Relaxed structures: Im-3m Na(100) on P63/mmc PtSb(10-10)

4 cells of Na(100) on 3 of PtSb(10-10), with [001] along [1-210]; the film is strained by −0.6% and −1.0% in the plane and +1.5% along its normal. The learned potential PET-MAD placed the film on the substrate, for up to three pairs of terminations. DFT then relaxed up to 6 Å on each side of the interface, with the rest of the substrate held and the rest of the film rigid, and the same atoms of each slab alone.

The interface (Na24Pt24Sb24), relaxed in r2SCAN+rVV10:
72
Lattice="4.16 0 0 0 16.561 0 0 0 38.4" pbc="T T F"
Sb 0 1.378 6.645
Sb 0 6.899 6.645
Sb 0 12.419 6.645
Pt 2.074 0.005 7.859
Pt 2.078 2.747 7.858
Pt 2.074 5.526 7.859
Pt 2.078 8.267 7.858
Pt 2.074 11.046 7.859
Pt 2.078 13.787 7.858
Sb 4.159 4.137 8.901
Sb 4.159 9.657 8.901
Sb 4.159 15.178 8.901
Sb 2.08 1.378 10.185
Sb 2.08 6.899 10.185
Sb 2.08 12.419 10.185
Pt 0 2.765 11.348
Pt 4.159 5.516 11.345
Pt 0 8.285 11.348
Pt 4.159 11.036 11.345
Pt 0 13.805 11.348
Pt 4.159 16.557 11.345
Sb 2.08 4.14 12.534
Sb 2.08 9.661 12.534
Sb 2.08 15.181 12.534
Sb 0 1.38 13.735
Sb 0 6.9 13.735
Sb 0 12.421 13.735
Pt 2.073 2.752 14.932
Pt 2.073 5.522 14.922
Pt 2.087 8.287 14.926
Pt 2.083 11.05 14.944
Pt 2.086 16.554 14.95
Pt 2.082 13.798 14.957
Sb 4.152 4.12 16.074
Sb 0.003 9.687 16.092
Sb 0.003 15.172 16.109
Sb 2.066 1.406 17.335
Sb 2.076 6.918 17.308
Sb 2.099 12.388 17.365
Pt 4.131 5.543 18.394
Pt 0.031 8.28 18.43
Pt 0.004 0.023 18.478
Pt 4.119 2.766 18.532
Pt 0.02 13.769 18.503
Pt 0.023 11.038 18.567
Sb 2.018 4.277 19.619
Sb 2.095 15.163 19.608
Sb 2.107 9.556 19.672
Na 2.096 1.386 20.518
Na 2.158 12.385 20.658
Na 3.245 6.914 20.872
Na 4.02 3.712 21.854
Na 0.048 15.117 22.02
Na 0.219 9.865 22.185
Na 1.361 6.096 23.696
Na 1.392 1.555 23.931
Na 2.748 12.22 24.777
Na 3.223 8.391 25.294
Na 3.269 15.861 25.435
Na 3.303 3.919 25.573
Na 1.108 1.802 27.576
Na 1.108 5.942 27.576
Na 1.108 10.082 27.576
Na 1.108 14.223 27.576
Na 3.179 3.861 29.684
Na 3.179 8.002 29.684
Na 3.179 12.142 29.684
Na 3.179 16.282 29.684
Na 1.101 1.795 31.824
Na 1.101 5.935 31.824
Na 1.101 10.075 31.824
Na 1.101 14.216 31.824

The strained slab of Im-3m Na(100) alone (Na24), relaxed in r2SCAN+rVV10:
24
Lattice="4.16 0 0 0 16.561 0 0 0 24" pbc="T T F"
Na 3.171 3.862 6.675
Na 3.167 8.015 6.684
Na 3.177 12.159 6.706
Na 3.166 16.278 6.709
Na 1.085 1.796 8.871
Na 1.094 5.928 8.862
Na 1.086 10.071 8.876
Na 1.086 14.221 8.889
Na 3.165 3.867 10.97
Na 3.165 7.997 10.965
Na 3.169 12.141 10.967
Na 3.167 16.295 10.972
Na 1.087 1.795 13.076
Na 1.087 5.935 13.076
Na 1.087 10.075 13.076
Na 1.087 14.215 13.076
Na 3.158 3.854 15.185
Na 3.158 7.995 15.185
Na 3.158 12.135 15.185
Na 3.158 16.275 15.185
Na 1.079 1.788 17.325
Na 1.079 5.928 17.325
Na 1.079 10.068 17.325
Na 1.079 14.209 17.325
